Relaxed crystal structures

Na2Zr(PO4)2 (P-3), relaxed in r2SCAN:
{"group": "P-3", "cell": {"a": 5.002, "c": 8.389}, "sites": [["Na", "2d", "1/3", "2/3", 0.3459], ["Zr", "1a", 0, 0, 0], ["P", "2d", "1/3", "2/3", 0.7876], ["O", "2d", "1/3", "2/3", 0.609], ["O", "6g", 0.059, 0.3625, 0.8526]]}

I2O5 (P21/c), relaxed in r2SCAN:
{"group": "P2_1/c", "cell": {"a": 11.035, "b": 5.068, "c": 8.237, "beta": 107.26}, "sites": [["I", "4e", 0.126, 0.1188, 0.2156], ["I", "4e", 0.3739, 0.6784, 0.1589], ["O", "4e", 0.0145, 0.8456, 0.1545], ["O", "4e", 0.1958, 0.0368, 0.4341], ["O", "4e", 0.4896, 0.8573, 0.3339], ["O", "4e", 0.3096, 0.4934, 0.2967], ["O", "4e", 0.2497, 0.9694, 0.1208]]}
